Relaxed structures from a DFT study of Al(CH3)I adsorbed on Al-terminated γ-TiAl(110)

They can include metastable forms and reference structures, such as a clean host or a free molecule. Learned potentials proposed many of the starting structures, and made any amorphous part.

A slab (Al49CH3ITi36), relaxed in rev-vdW-DF2 with the first 48 atoms held:
90
Lattice="12.1905 0 0 -4.0635 11.2331 0 0 0 25" pbc="T T F"
Al 0 1.404 6
Al 4.064 1.404 6
Al 8.127 1.404 6
Al 0 4.212 6
Al 4.064 4.212 6
Al 8.127 4.212 6
Al 0 7.021 6
Al 4.064 7.021 6
Al 8.127 7.021 6
Al 0 9.829 6
Al 4.064 9.829 6
Al 8.127 9.829 6
Ti 2.032 0 7.404
Ti 6.095 0 7.404
Ti 10.159 0 7.404
Ti 2.032 2.808 7.404
Ti 6.095 2.808 7.404
Ti 10.159 2.808 7.404
Ti -2.032 5.617 7.404
Ti 2.032 5.617 7.404
Ti 6.095 5.617 7.404
Ti -2.032 8.425 7.404
Ti 2.032 8.425 7.404
Ti 6.095 8.425 7.404
Al 0 1.404 8.808
Al 4.064 1.404 8.808
Al 8.127 1.404 8.808
Al 0 4.212 8.808
Al 4.064 4.212 8.808
Al 8.127 4.212 8.808
Al 0 7.021 8.808
Al 4.064 7.021 8.808
Al 8.127 7.021 8.808
Al 0 9.829 8.808
Al 4.064 9.829 8.808
Al 8.127 9.829 8.808
Ti 2.032 0 10.212
Ti 6.095 0 10.212
Ti 10.159 0 10.212
Ti 2.032 2.808 10.212
Ti 6.095 2.808 10.212
Ti 10.159 2.808 10.212
Ti -2.032 5.617 10.212
Ti 2.032 5.617 10.212
Ti 6.095 5.617 10.212
Ti -2.032 8.425 10.212
Ti 2.032 8.425 10.212
Ti 6.095 8.425 10.212
Al 0.005 1.408 11.631
Al 4.055 1.388 11.619
Al 0.001 4.218 11.635
Al 4.059 4.222 11.615
Al 8.124 4.198 11.637
Al -0.002 7.017 11.64
Al 4.067 7.039 11.629
Al 8.123 7.006 11.639
Al -0.003 9.818 11.634
Al 4.07 9.85 11.644
Al 8.125 9.821 11.627
Al 8.138 1.416 11.659
Ti 2.067 2.808 13.003
Ti 6.003 2.799 13.038
Ti 2.065 5.638 13.038
Ti 6.06 5.614 13.036
Ti -2.045 8.393 13.046
Ti 2.043 8.441 13.05
Ti 6.098 8.447 13.045
Ti -2.041 11.214 13.026
Ti 6.067 0.01 13.065
Ti 10.204 0.032 13.081
Ti 10.227 2.809 13.102
Ti 10.147 5.585 13.072
Al 8.031 4.203 14.319
Al 4.011 1.388 14.374
Al 8.069 1.43 14.367
Al 0.108 4.235 14.356
Al 4.042 4.218 14.367
Al 0.017 7.016 14.362
Al 4.069 7.045 14.365
Al 8.102 6.996 14.366
Al -0.023 9.815 14.363
Al 8.145 9.807 14.357
Al 4.07 9.861 14.374
Al 0.146 1.398 14.509
Al 10.194 2.914 15.743
I -0.007 1.307 17.226
H 8.632 4.343 17.272
C 9.456 3.63 17.434
H 10.249 4.147 17.996
H 9.08 2.809 18.065

A slab (Al49CH3ITi36), relaxed in rev-vdW-DF2 with the first 48 atoms held:
90
Lattice="12.1905 0 0 -4.0635 11.2331 0 0 0 25" pbc="T T F"
Al 0 1.404 6
Al 4.064 1.404 6
Al 8.127 1.404 6
Al 0 4.212 6
Al 4.064 4.212 6
Al 8.127 4.212 6
Al 0 7.021 6
Al 4.064 7.021 6
Al 8.127 7.021 6
Al 0 9.829 6
Al 4.064 9.829 6
Al 8.127 9.829 6
Ti 2.032 0 7.404
Ti 6.095 0 7.404
Ti 10.159 0 7.404
Ti 2.032 2.808 7.404
Ti 6.095 2.808 7.404
Ti 10.159 2.808 7.404
Ti -2.032 5.617 7.404
Ti 2.032 5.617 7.404
Ti 6.095 5.617 7.404
Ti -2.032 8.425 7.404
Ti 2.032 8.425 7.404
Ti 6.095 8.425 7.404
Al 0 1.404 8.808
Al 4.064 1.404 8.808
Al 8.127 1.404 8.808
Al 0 4.212 8.808
Al 4.064 4.212 8.808
Al 8.127 4.212 8.808
Al 0 7.021 8.808
Al 4.064 7.021 8.808
Al 8.127 7.021 8.808
Al 0 9.829 8.808
Al 4.064 9.829 8.808
Al 8.127 9.829 8.808
Ti 2.032 0 10.212
Ti 6.095 0 10.212
Ti 10.159 0 10.212
Ti 2.032 2.808 10.212
Ti 6.095 2.808 10.212
Ti 10.159 2.808 10.212
Ti -2.032 5.617 10.212
Ti 2.032 5.617 10.212
Ti 6.095 5.617 10.212
Ti -2.032 8.425 10.212
Ti 2.032 8.425 10.212
Ti 6.095 8.425 10.212
Al -0.003 1.389 11.637
Al 4.065 1.41 11.635
Al 8.123 1.414 11.615
Al -0.004 4.198 11.639
Al 4.062 4.208 11.64
Al 8.13 4.231 11.629
Al -0.002 7.012 11.627
Al 4.061 7.01 11.634
Al 8.134 7.042 11.644
Al 0.005 9.833 11.631
Al 4.055 9.813 11.619
Al 8.138 9.84 11.66
Ti 6.13 0 13.002
Ti 6.128 2.83 13.037
Ti 10.123 2.805 13.036
Ti -2.029 5.639 13.045
Ti 2.018 5.584 13.046
Ti 6.106 5.632 13.05
Ti 2.022 8.406 13.026
Ti 6.002 11.223 13.038
Ti 2.101 0.001 13.102
Ti 2.021 2.776 13.072
Ti 6.067 8.435 13.065
Ti -1.986 8.456 13.081
Al -0.097 1.394 14.319
Al 4.172 1.427 14.356
Al 8.105 1.41 14.368
Al -0.025 4.187 14.366
Al 4.08 4.208 14.362
Al 8.133 4.237 14.366
Al 0.018 6.999 14.357
Al 4.04 7.007 14.363
Al 8.134 7.053 14.374
Al 4.011 9.813 14.374
Al 8.069 9.854 14.366
Al 0.146 9.823 14.51
Al 2.066 0.106 15.742
I -0.004 9.725 17.224
H 0.516 1.537 17.278
C 1.334 0.816 17.438
H 2.131 1.323 18.004
H -3.113 11.228 18.063

A slab (Al49CH3ITi36), relaxed in rev-vdW-DF2 with the first 48 atoms held:
90
Lattice="12.1905 0 0 -4.0635 11.2331 0 0 0 25" pbc="T T F"
Al 0 1.404 6
Al 4.064 1.404 6
Al 8.127 1.404 6
Al 0 4.212 6
Al 4.064 4.212 6
Al 8.127 4.212 6
Al 0 7.021 6
Al 4.064 7.021 6
Al 8.127 7.021 6
Al 0 9.829 6
Al 4.064 9.829 6
Al 8.127 9.829 6
Ti 2.032 0 7.404
Ti 6.095 0 7.404
Ti 10.159 0 7.404
Ti 2.032 2.808 7.404
Ti 6.095 2.808 7.404
Ti 10.159 2.808 7.404
Ti -2.032 5.617 7.404
Ti 2.032 5.617 7.404
Ti 6.095 5.617 7.404
Ti -2.032 8.425 7.404
Ti 2.032 8.425 7.404
Ti 6.095 8.425 7.404
Al 0 1.404 8.808
Al 4.064 1.404 8.808
Al 8.127 1.404 8.808
Al 0 4.212 8.808
Al 4.064 4.212 8.808
Al 8.127 4.212 8.808
Al 0 7.021 8.808
Al 4.064 7.021 8.808
Al 8.127 7.021 8.808
Al 0 9.829 8.808
Al 4.064 9.829 8.808
Al 8.127 9.829 8.808
Ti 2.032 0 10.212
Ti 6.095 0 10.212
Ti 10.159 0 10.212
Ti 2.032 2.808 10.212
Ti 6.095 2.808 10.212
Ti 10.159 2.808 10.212
Ti -2.032 5.617 10.212
Ti 2.032 5.617 10.212
Ti 6.095 5.617 10.212
Ti -2.032 8.425 10.212
Ti 2.032 8.425 10.212
Ti 6.095 8.425 10.212
Al 0.005 1.415 11.633
Al 4.064 1.391 11.646
Al 8.123 1.405 11.627
Al 0.006 4.227 11.64
Al 4.06 4.209 11.641
Al 8.123 4.202 11.628
Al 0.001 7.034 11.638
Al 4.064 7.016 11.635
Al 8.121 7.012 11.615
Al 4.065 9.825 11.633
Al 8.123 9.844 11.619
Al 0.008 9.818 11.658
Ti 10.159 0.014 13.027
Ti 6.092 2.783 13.048
Ti 10.164 2.817 13.035
Ti 6.116 5.597 13.034
Ti 10.123 5.623 13.036
Ti -2.122 8.433 13.038
Ti 6.131 8.427 13.003
Ti 2.03 2.821 13.059
Ti 2.035 5.643 13.073
Ti 2.096 8.424 13.101
Ti -2.053 11.228 13.062
Ti 2.059 11.203 13.082
Al 8.146 1.417 14.348
Al -0.091 7.029 14.317
Al -0.014 1.416 14.366
Al 4.059 1.385 14.38
Al -0.015 4.236 14.364
Al 4.081 4.21 14.37
Al 8.123 4.2 14.359
Al 4.17 7.001 14.358
Al 8.101 7.014 14.367
Al -0.063 9.806 14.368
Al 8.083 9.843 14.373
Al 4.208 9.837 14.506
Al 2.065 8.333 15.743
I 4.047 9.954 17.221
H 0.523 6.886 17.272
C 1.336 7.613 17.436
H 2.136 7.109 18.001
H 0.945 8.428 18.064

A slab (Al49CH3ITi36), relaxed in rev-vdW-DF2 with the first 48 atoms held:
90
Lattice="12.1905 0 0 -4.0635 11.2331 0 0 0 25" pbc="T T F"
Al 0 1.404 6
Al 4.064 1.404 6
Al 8.127 1.404 6
Al 0 4.212 6
Al 4.064 4.212 6
Al 8.127 4.212 6
Al 0 7.021 6
Al 4.064 7.021 6
Al 8.127 7.021 6
Al 0 9.829 6
Al 4.064 9.829 6
Al 8.127 9.829 6
Ti 2.032 0 7.404
Ti 6.095 0 7.404
Ti 10.159 0 7.404
Ti 2.032 2.808 7.404
Ti 6.095 2.808 7.404
Ti 10.159 2.808 7.404
Ti -2.032 5.617 7.404
Ti 2.032 5.617 7.404
Ti 6.095 5.617 7.404
Ti -2.032 8.425 7.404
Ti 2.032 8.425 7.404
Ti 6.095 8.425 7.404
Al 0 1.404 8.808
Al 4.064 1.404 8.808
Al 8.127 1.404 8.808
Al 0 4.212 8.808
Al 4.064 4.212 8.808
Al 8.127 4.212 8.808
Al 0 7.021 8.808
Al 4.064 7.021 8.808
Al 8.127 7.021 8.808
Al 0 9.829 8.808
Al 4.064 9.829 8.808
Al 8.127 9.829 8.808
Ti 2.032 0 10.212
Ti 6.095 0 10.212
Ti 10.159 0 10.212
Ti 2.032 2.808 10.212
Ti 6.095 2.808 10.212
Ti 10.159 2.808 10.212
Ti -2.032 5.617 10.212
Ti 2.032 5.617 10.212
Ti 6.095 5.617 10.212
Ti -2.032 8.425 10.212
Ti 2.032 8.425 10.212
Ti 6.095 8.425 10.212
Al 0.003 1.419 11.637
Al 4.068 1.395 11.615
Al 8.126 1.398 11.635
Al 4.072 4.229 11.619
Al 8.122 4.208 11.631
Al -0.007 7 11.644
Al 4.067 7.032 11.634
Al 8.129 7.029 11.627
Al -0.003 9.811 11.629
Al 4.066 9.833 11.64
Al 8.131 9.844 11.639
Al -0.011 4.201 11.66
Ti 2.068 0.003 13.036
Ti 2.125 2.818 13.039
Ti 6.061 2.809 13.003
Ti 6.106 5.636 13.026
Ti -2.035 8.403 13.045
Ti 2.021 8.409 13.05
Ti 6.109 8.457 13.046
Ti 1.999 11.211 13.037
Ti 10.17 0.032 13.072
Ti 10.089 2.807 13.102
Ti 2.06 5.606 13.065
Ti 10.113 5.585 13.081
Al 0.097 1.414 14.319
Al 4.086 1.399 14.367
Al 8.018 1.381 14.356
Al 0.057 4.187 14.367
Al 4.116 4.229 14.374
Al -0.006 6.989 14.374
Al 4.087 7.035 14.363
Al 8.11 7.043 14.357
Al -0.005 9.805 14.365
Al 4.046 9.834 14.362
Al 8.152 9.854 14.365
Al 7.983 4.219 14.509
Al 10.124 2.699 15.743
I 8.135 4.304 17.227
H 11.682 1.262 17.265
C 10.862 1.979 17.433
H 10.068 1.465 17.995
H -0.946 2.796 18.064

A slab (Al49CH3ITi36), relaxed in rev-vdW-DF2 with the first 48 atoms held:
90
Lattice="12.1905 0 0 -4.0635 11.2331 0 0 0 25" pbc="T T F"
Al 0 1.404 6
Al 4.064 1.404 6
Al 8.127 1.404 6
Al 0 4.212 6
Al 4.064 4.212 6
Al 8.127 4.212 6
Al 0 7.021 6
Al 4.064 7.021 6
Al 8.127 7.021 6
Al 0 9.829 6
Al 4.064 9.829 6
Al 8.127 9.829 6
Ti 2.032 0 7.404
Ti 6.095 0 7.404
Ti 10.159 0 7.404
Ti 2.032 2.808 7.404
Ti 6.095 2.808 7.404
Ti 10.159 2.808 7.404
Ti -2.032 5.617 7.404
Ti 2.032 5.617 7.404
Ti 6.095 5.617 7.404
Ti -2.032 8.425 7.404
Ti 2.032 8.425 7.404
Ti 6.095 8.425 7.404
Al 0 1.404 8.808
Al 4.064 1.404 8.808
Al 8.127 1.404 8.808
Al 0 4.212 8.808
Al 4.064 4.212 8.808
Al 8.127 4.212 8.808
Al 0 7.021 8.808
Al 4.064 7.021 8.808
Al 8.127 7.021 8.808
Al 0 9.829 8.808
Al 4.064 9.829 8.808
Al 8.127 9.829 8.808
Ti 2.032 0 10.212
Ti 6.095 0 10.212
Ti 10.159 0 10.212
Ti 2.032 2.808 10.212
Ti 6.095 2.808 10.212
Ti 10.159 2.808 10.212
Ti -2.032 5.617 10.212
Ti 2.032 5.617 10.212
Ti 6.095 5.617 10.212
Ti -2.032 8.425 10.212
Ti 2.032 8.425 10.212
Ti 6.095 8.425 10.212
Al -0.002 1.396 11.627
Al 4.061 1.393 11.634
Al 8.134 1.425 11.644
Al 0.004 4.217 11.632
Al 4.055 4.196 11.619
Al 0.001 7.026 11.635
Al 4.059 7.03 11.615
Al 8.124 7.006 11.637
Al -0.002 9.825 11.64
Al 4.067 9.847 11.629
Al 8.123 9.815 11.639
Al 8.138 4.224 11.659
Ti 6.107 0.015 13.05
Ti 10.161 0.021 13.045
Ti 2.021 2.789 13.027
Ti 2.067 5.616 13.004
Ti 6.003 5.606 13.038
Ti 2.064 8.446 13.037
Ti 6.059 8.422 13.036
Ti -2.046 11.201 13.046
Ti 6.069 2.818 13.065
Ti 10.204 2.839 13.079
Ti -1.964 5.618 13.102
Ti -2.042 8.393 13.071
Al 8.03 7.011 14.319
Al 0.017 1.382 14.356
Al 4.04 1.39 14.363
Al 8.134 1.435 14.374
Al 4.011 4.196 14.373
Al 8.07 4.238 14.366
Al 0.108 7.044 14.356
Al 4.042 7.026 14.367
Al 0.017 9.825 14.362
Al 8.102 9.804 14.365
Al 4.069 9.852 14.365
Al 0.143 4.205 14.51
Al -1.998 5.724 15.744
I -0.009 4.116 17.226
H 8.627 7.151 17.272
C 9.45 6.436 17.436
H -1.949 6.95 18.004
H 9.069 5.614 18.061
